Relaxed surfaces of Ta4Cu3O12 (R3c)

Miller indices refer to the conventional cell with roughly a = 10.4 Å, c = 13.8 Å. A slab's termination, or an adsorbate's site, needn't be the most stable one. Unless it was free, the lattice is the bulk crystal's, which may come from another functional.

A (10-11) slab (12 Cu, 48 O and 16 Ta atoms, net moment 4 μB), relaxed in r2SCAN with the first 27 atoms held:
76
Lattice="7.5884 0 0 -0.4468 7.5752 0 0 0 28.74" pbc="T T F"
O 1.44 0.867 12.674
O 6.701 2.288 12.809
O 5.145 4.648 12.836
O 2.783 6.046 12.76
Ta 3.256 0.329 13.11
Ta 7.057 4.309 13.165
Ta 7.114 0.448 13.274
Ta 3.263 4.13 13.354
O 3.713 2.3 13.508
O 5.252 0 13.603
O 1.351 3.82 13.711
O -0.234 6.146 13.726
O 2.805 0.105 15.013
O 7.45 0.881 15.138
Cu 1.001 2.472 15.117
O 6.577 3.823 15.111
O 3.56 4.793 15.156
Cu 4.805 6.434 15.193
Cu 1.011 6.273 15.363
O 5.064 0.864 16.542
O 2.566 2.51 16.456
O 1.011 4.749 16.591
O 6.152 6.163 16.617
Ta 3.211 0.729 16.891
Ta 6.603 4.275 16.946
Ta 7.005 0.498 17.136
Ta 2.873 4.446 17.056
Cu 3.261 5.651 7.15
Cu 5.356 3.48 7.169
O 2.812 7.374 7.418
O 3.633 3.921 7.533
O 7.098 3.437 7.632
O 0.407 0.813 7.694
Cu 1.191 2.521 7.934
O 6.607 5.905 8.998
O 5.414 0.638 9.085
O 1.421 4.237 9.058
Ta 3.546 0.192 9.165
O 2.836 2.066 9.161
Ta 7.396 0.204 9.289
Ta 3.324 4.095 9.545
Ta 7.072 4.133 9.469
O 5.191 3.601 9.938
O 3.572 5.956 9.946
O 1.657 0.009 10.001
O 7.391 2.127 10.117
Cu 1.871 1.815 10.935
Cu 5.658 1.805 10.985
O 4.011 0.783 11.35
O 2.794 3.585 11.361
O -0.114 4.55 11.356
O 6.294 7.394 11.413
Cu 4.719 6.26 11.621
O 1.253 0.284 17.499
O 7.124 2.452 17.645
O 4.753 3.904 17.592
O 3.151 6.325 17.566
O 3.487 1.227 18.936
O 7.006 4.951 18.94
O 6.25 0.084 18.991
O 2.214 3.922 18.961
Cu 0.82 2.281 19.122
Cu 4.284 6.096 19.11
Cu 5.001 2.687 19.177
O 4.569 4.892 20.648
Ta 6.641 0.687 20.708
Ta 3.041 0.883 20.706
O 1.012 1.1 20.701
O 6.342 2.737 20.687
Ta 2.592 4.508 20.684
Ta 6.61 4.707 20.672
O 2.405 6.547 20.813
O 4.834 0.695 21.433
O 2.999 2.77 21.392
O 0.793 4.458 21.401
O 6.567 6.541 21.421

A (10-11) slab (12 Cu, 48 O and 16 Ta atoms, net moment 4 μB), relaxed in r2SCAN with the first 31 atoms held:
76
Lattice="7.5884 0 0 -0.4468 7.5752 0 0 0 30.2064" pbc="T T F"
O 3.013 2.089 12.674
O 5.511 0.443 12.76
O 1.457 4.328 12.809
O 6.599 5.742 12.836
Ta 3.658 0.308 13.11
Ta 7.05 3.854 13.165
Ta 3.319 4.025 13.274
Ta 7.452 0.077 13.354
O 1.27 7.311 13.508
O 3.656 5.91 13.603
O 0.06 2.003 13.711
O 5.234 3.449 13.726
O 3.854 0.771 15.013
Cu 1.385 2.432 15.117
O 2.907 3.663 15.138
O -0.082 4.362 15.111
Cu 4.795 5.977 15.193
O 6.361 7.316 15.156
Cu 5.18 2.199 15.363
O 1.44 0.867 16.456
O 2.783 6.046 16.542
O 6.701 2.288 16.591
O 5.145 4.648 16.617
Ta 3.256 0.329 16.891
Ta 7.057 4.309 16.946
Ta 7.114 0.448 17.056
Ta 3.263 4.13 17.136
O 3.713 2.3 17.29
O 5.252 0 17.384
O 1.351 3.82 17.492
O -0.234 6.146 17.508
O 4.243 0.323 7.372
O 0.292 4.41 7.744
Cu 5.717 1.334 7.778
O 7.222 1.744 8.792
O 1.255 7.468 8.767
O 3.129 5.408 8.872
O 5.411 3.758 8.977
Ta 3.196 7.359 8.985
Ta -0.169 3.743 9.272
Ta 7.572 0.004 9.603
O 3.685 1.762 9.615
Ta 3.663 3.768 9.646
O 5.208 7.037 9.666
O 1.688 3.275 9.952
O -0.179 5.652 10.16
Cu 2.129 1.564 10.825
Cu 5.585 5.793 11.136
O 2.676 7.319 11.195
O 0.364 0.623 11.306
O 6.862 3.404 11.402
O 4.033 4.4 11.367
Cu 1.457 5.795 11.492
O 6.44 3.732 18.836
O 2.306 7.551 18.811
O 7.505 0.922 18.902
Cu 1.232 2.39 18.932
O 3.52 4.804 18.932
Cu 4.858 6.305 18.975
Cu 0.895 6.065 19.118
O 2.787 2.5 20.289
O 6.414 6.237 20.293
Ta 3.159 0.616 20.521
O 5.042 0.84 20.472
Ta 6.672 4.271 20.541
O 1.033 4.722 20.507
Ta 7.027 0.543 21.073
Ta 3.008 4.378 21.087
O 1.36 0.479 21.328
O 4.926 4.256 21.335
O 7.066 2.539 21.419
O 3.025 6.362 21.392
Cu 0.958 2.918 22.487
Cu 4.475 6.743 22.501
O 2.546 3.787 22.742
O 6.093 7.565 22.731

A (02-21) slab (18 Cu, 72 O and 24 Ta atoms, net moment 6 μB), relaxed in r2SCAN with the first 46 atoms held:
114
Lattice="10.4109 0 0 -5.2054 9.7391 0 0 0 27.5263" pbc="T T F"
Cu 10.358 0.024 11.221
O -2.088 9.435 11.217
O 0.724 4.664 11.266
O 5.752 4.654 11.283
Cu 2.772 4.831 11.414
O 3.205 9.482 11.429
Cu 7.691 4.803 11.5
O 4.103 6.831 11.738
O 1.706 2.073 11.755
O -1.057 6.928 11.779
O 6.824 2.012 11.936
Ta 0.038 3.114 12.216
Ta 5.205 3.174 12.417
Ta -2.771 7.914 12.431
Ta 2.733 7.894 12.493
O -1.499 4.134 12.907
O -4.311 9.008 12.887
O 3.603 4.089 13.023
O 0.985 8.846 13.034
O -0.546 1.524 13.427
O 4.481 1.534 13.41
O -3.118 6.305 13.361
Cu 0.053 6.633 13.365
Cu 2.433 1.701 13.558
Cu 7.925 1.673 13.644
O 2 6.352 13.573
O 1.103 3.701 13.882
O 6.262 3.798 13.923
O -1.706 8.681 13.899
O 3.587 8.621 14.081
Ta -0.038 9.723 14.36
Ta 0 0.044 14.561
Ta -2.435 4.784 14.575
Ta 2.472 4.764 14.637
O -0.894 5.877 15.031
O 6.704 1.003 15.051
O 1.603 0.959 15.167
O 4.22 5.716 15.178
O 8.323 3.175 15.505
Cu 5.153 3.503 15.509
O 0.546 8.133 15.571
O 5.93 8.143 15.554
O 3.205 3.222 15.717
Cu -2.433 8.31 15.702
Cu 2.486 8.282 15.788
O 4.103 0.571 16.026
O -2.095 4.354 6.974
O 3.713 3.856 7.215
O -4.143 8.782 7.286
O 1.107 8.799 7.357
Cu 5.137 2.951 8.129
Cu -2.656 7.959 8.129
Cu 2.566 7.949 8.184
Ta 2.467 4.314 8.461
Ta 7.578 4.37 8.535
O 3.844 0.845 8.568
O 1.041 5.625 8.605
O 6.203 5.684 8.618
Ta 5.071 9.282 8.566
O 8.777 0.724 8.676
Ta -0.077 9.198 8.664
O -0.982 7.554 9.046
O 6.836 2.622 9.061
O 4.242 7.61 9.059
O 1.913 2.725 9.169
O 1.071 0.327 9.728
O 3.627 5.069 9.699
O -1.585 4.998 9.827
O 6.218 0.112 9.993
Ta 5.22 6.24 10.222
Ta 2.836 1.307 10.305
Ta 7.742 1.291 10.339
Ta 0.046 6.233 10.258
O 4.276 2.384 10.84
O -3.764 7.311 10.783
O -1.079 2.344 10.853
O 1.503 7.227 10.89
O 9.352 0.663 16.03
O 6.879 5.527 16.027
O 1.543 5.517 16.161
Ta 5.288 6.469 16.541
Ta 2.699 1.626 16.698
Ta 7.806 1.597 16.683
Ta -0.015 6.612 16.684
O 0.945 2.549 17.142
O 6.119 2.697 17.079
O 3.755 7.684 17.169
O -1.638 7.611 17.287
O 7.237 0.093 17.731
O -0.8 5.028 17.674
O 4.544 4.98 17.77
O 2.457 0.182 17.976
O 8.637 2.48 18.191
O 6.216 7.128 18.275
O 0.887 7.316 18.317
O 3.266 2.744 18.503
Ta 0.001 3.217 18.538
Ta 5.356 3.278 18.692
Cu -2.359 4.928 18.691
Ta 2.675 7.944 18.695
Cu 2.866 4.765 18.761
Ta -2.776 8.112 18.897
O 1.057 4.58 19.443
Cu 2.282 1.31 19.621
O 6.573 4.317 19.561
O 3.113 6.444 19.604
Cu 6.99 0.731 19.68
O 5.47 1.734 19.725
Cu -0.177 6 19.706
O 0.376 1.959 19.881
O -1.636 7.118 19.95
O 3.218 9.271 19.999
Cu 10.218 0.1 20.11
O -3.551 9.319 20.255

A (11-20) slab (12 Cu, 48 O and 16 Ta atoms, net moment 4 μB), relaxed in r2SCAN with the first 30 atoms held:
76
Lattice="7.5884 0 0 0.8935 11.0068 0 0 0 24.9147" pbc="T T F"
O 2.801 10.936 10.432
O 2.337 5.441 10.61
Cu 2.346 2.773 11.104
Ta 0.985 10.844 11.119
Ta 3.822 0.036 11.157
Ta 4.333 5.34 11.194
Ta 0.475 5.54 11.157
Cu 6.587 8.277 11.209
O 6.578 10.944 11.703
O 6.149 5.432 11.881
O 0.781 3.721 12.051
O 1.011 9.254 12.142
O 3.485 1.632 12.213
O 3.876 7.047 12.259
O 0.543 0.983 12.655
O 0.887 6.558 12.759
O 4.028 9.99 12.775
O 3.734 4.371 12.863
O 5.872 2.585 13.244
O 6.237 8.29 13.157
Cu 5.684 0.201 13.642
Ta 7.725 2.726 13.591
Cu 2.409 5.649 13.59
Ta 4.326 8.27 13.629
Cu 1.89 0.201 13.876
Ta 3.931 2.726 13.927
Cu 6.203 5.649 13.929
Ta 8.12 8.27 13.889
O 2.078 2.585 14.274
O 2.443 8.29 14.362
O 3.451 4.023 7.347
Cu 2.12 5.24 7.341
O 0.733 1.446 7.405
O 0.835 6.509 7.404
Cu 2.077 0.239 7.568
O 4.291 9.999 7.702
O 5.866 2.751 8.015
O 6.291 8.13 7.959
Ta 8.221 7.983 8.471
Ta 4.035 2.838 8.606
O 2.569 8.169 8.556
Ta 7.716 2.577 8.724
Ta 4.503 8.454 8.671
Cu 6.556 10.924 8.857
Cu 6.096 5.516 8.966
O 2.073 2.757 9.238
O 4.203 0.972 9.442
O 8.044 9.88 9.353
O 7.578 4.487 9.458
O 4.635 6.504 9.591
O 7.206 1.541 10.141
O 7.795 7.201 10.132
O 4.484 3.702 10.208
O 4.999 9.191 10.328
O 7.541 4.389 14.653
O 7.852 10.044 14.692
O 4.295 0.991 14.791
O 4.747 6.596 14.77
O 4.945 9.164 15.327
O 7.328 1.821 15.528
O 7.674 7.351 15.517
O 4.331 3.666 15.583
O 2.301 5.438 15.593
O 1.924 0.133 15.836
Cu 6.229 3.252 16.166
Ta 8.018 5.643 16.298
Ta 4.192 5.656 16.262
Ta 4.72 10.653 16.346
Ta 8.378 10.946 16.281
O 6.057 5.128 16.792
O 5.67 0.093 16.924
O 3.752 6.94 17.459
O 1.349 9.666 17.477
Cu 2.816 8.558 17.697
O 0.96 5.713 17.946
O 4.106 9.911 17.902

A (11-23) slab (18 Cu, 72 O and 24 Ta atoms, net moment 6 μB), relaxed in r2SCAN with the first 40 atoms held:
114
Lattice="7.5884 0 0 -0.4468 16.5577 0 0 0 25.3055" pbc="T T F"
O 3.23 5.227 10.91
O 6.599 13.389 10.935
Cu 1.448 0.971 11.374
Cu 1.385 9.402 11.452
Cu 5.18 9.082 11.565
O 3.656 13.187 11.694
O 0.213 4.874 11.815
O 1.44 7.398 11.928
O 5.064 15.448 11.907
O 7.024 2.176 11.986
O 2.907 10.487 12.033
Ta 3.256 6.72 12.07
O 1.27 14.476 12.25
Ta 3.211 15.168 12.156
Ta 7.114 6.751 12.271
O -0.082 11.121 12.328
Ta 7.005 14.851 12.268
O 5.252 6.203 12.358
O 4.007 3.018 12.47
O 3.013 0.393 12.582
O 6.701 8.601 12.698
Cu 4.795 12.52 13.139
Cu 1.457 4.24 13.33
Cu 5.252 4.461 13.252
O 3.713 8.292 13.325
O -0.387 16.402 13.466
O 1.457 2.323 13.726
O 2.805 5.652 13.661
O 6.361 13.728 13.718
Ta 7.05 1.739 13.825
O 5.145 10.688 13.799
Ta 7.057 10.236 13.937
Ta 3.319 1.841 14.001
Ta 3.263 9.99 14.024
O 5.234 1.122 14.14
O -0.138 6.284 14.126
O 3.407 14.71 14.062
O 1.351 9.552 14.199
O 6.599 3.57 14.395
O 2.783 11.966 14.371
O 3.562 7.026 7.387
O 2.309 14.908 7.681
Cu 3.481 5.316 7.881
Cu 0.927 13.666 8.017
O 7.007 14.896 7.976
Cu 1.49 11.127 8.245
O 1.614 0.71 8.31
Cu 1.604 2.736 8.306
O 5.552 8.616 8.27
O 3.412 3.607 8.448
O 1.412 8.127 8.358
Cu 5.075 2.576 8.453
O -0.12 12.097 8.474
Cu 5.338 14.098 8.478
O 4.9 16.115 8.457
Ta 3.598 8.379 8.621
O 3.089 10.234 8.684
Ta 2.979 16.277 8.709
O 6.754 1.822 8.848
Ta 7.425 0.042 8.861
O 0.485 4.166 8.894
Ta 7.27 8.216 9.012
O 4.09 12.88 9.046
O 3.857 1.521 9.739
O -0.009 9.666 10.096
O 6.941 6.912 10.249
O 5.514 3.825 10.313
O 2.687 15.441 10.279
Ta 7.165 11.713 10.417
Ta 3.486 11.806 10.418
O 1.554 11.966 10.357
Ta 7.399 3.57 10.49
O 3.778 7.902 10.451
Ta 3.599 3.307 10.584
O 5.317 10.916 10.606
O -0.253 16.156 10.621
O 1.731 2.807 10.806
Cu 1.281 15.694 14.382
Cu 0.91 7.748 14.565
Cu 4.914 15.692 14.781
O 3.519 3.264 15.244
O 5.032 5.489 15.22
O -0.254 11.645 15.184
O 2.897 0.548 15.539
O 6.622 8.969 15.512
O 1.094 14.071 15.472
Ta 3.149 5.217 15.582
O 2.445 7.14 15.551
O 1.258 4.62 15.85
Ta 2.926 13.182 15.762
Ta 6.894 13.408 15.76
O 7.384 1.485 15.889
Ta 6.958 4.984 15.885
O 3.467 9.512 15.925
O 4.865 12.948 16.083
O 6.31 15.42 16.216
O 7.116 6.634 16.929
Ta 3.045 8.047 17.068
O 2.325 12.155 17.131
O 3.034 14.917 17.124
Ta 7.02 0.371 17.207
Ta 3.212 0.088 17.283
O 6.381 3.99 17.328
Ta 6.737 8.491 17.266
Cu 5.6 11.52 17.28
O 3.368 5.981 17.43
O 7.153 13.002 17.545
O 5.079 0.608 17.74
Cu 0.744 11.381 17.694
Cu 4.858 4.93 17.75
O 4.928 8.227 17.799
O 1.382 8.523 17.757
O 1.296 0.262 17.905
O 6.851 10.265 18.045
